Relaxed crystal structures

HfTi2N3 (Immm), relaxed in r2SCAN:
{"group": "Immm", "cell": {"a": 3.077, "b": 4.347, "c": 9.227}, "sites": [["Hf", "2a", 0, 0, 0], ["Ti", "4i", 0, 0, 0.3289], ["N", "2d", 0.5, 0, 0.5], ["N", "4j", 0.5, 0, 0.1704]]}

HfZr5N6 (C2/m), relaxed in r2SCAN:
{"group": "C2/m", "cell": {"a": 5.607, "b": 9.709, "c": 5.603, "beta": 109.46}, "sites": [["Hf", "2a", 0, 0, 0], ["Zr", "2d", 0, 0.5, 0.5], ["Zr", "4g", 0, 0.3328, 0], ["Zr", "4h", 0, 0.1677, 0.5], ["N", "4i", 0.2456, 0, 0.7536], ["N", "8j", 0.2458, 0.1638, 0.246]]}

HfTi5N6 (C2/m), relaxed in r2SCAN:
{"group": "C2/m", "cell": {"a": 5.255, "b": 9.113, "c": 5.251, "beta": 109.39}, "sites": [["Hf", "2a", 0, 0, 0], ["Ti", "2d", 0, 0.5, 0.5], ["Ti", "4g", 0, 0.332, 0], ["Ti", "4h", 0, 0.1707, 0.5], ["N", "4i", 0.2544, 0, 0.7467], ["N", "8j", 0.2462, 0.3312, 0.7457]]}

Ce2NBr (P63/mmc), relaxed in r2SCAN:
{"group": "P6_3/mmc", "cell": {"a": 3.702, "c": 14.9}, "sites": [["Ce", "4f", "1/3", "2/3", 0.5898], ["N", "2a", 0, 0, 0], ["Br", "2c", "1/3", "2/3", 0.25]]}

La2NBr (P63/mmc), relaxed in r2SCAN:
{"group": "P6_3/mmc", "cell": {"a": 3.795, "c": 15.006}, "sites": [["La", "4f", "1/3", "2/3", 0.5903], ["N", "2a", 0, 0, 0], ["Br", "2c", "1/3", "2/3", 0.25]]}

Ce2NBr (R-3m), relaxed in r2SCAN:
{"group": "R-3m", "cell": {"a": 3.707, "c": 22.356}, "sites": [["Ce", "6c", 0, 0, 0.2738], ["N", "3a", 0, 0, 0], ["Br", "3b", 0, 0, 0.5]]}

V4GaAlN2 (P-6m2), relaxed in r2SCAN:
{"group": "P-6m2", "cell": {"a": 2.862, "c": 13.137}, "sites": [["V", "2g", 0, 0, 0.3348], ["V", "2h", "1/3", "2/3", 0.1614], ["Ga", "1a", 0, 0, 0], ["Al", "1d", "1/3", "2/3", 0.5], ["N", "2i", "2/3", "1/3", 0.2478]]}

HfTi2N3 (P-3m1), relaxed in r2SCAN:
{"group": "P-3m1", "cell": {"a": 3.082, "c": 7.47}, "sites": [["Hf", "1a", 0, 0, 0], ["Ti", "2d", "1/3", "2/3", 0.6568], ["N", "2d", "1/3", "2/3", 0.1757], ["N", "1b", 0, 0, 0.5]]}
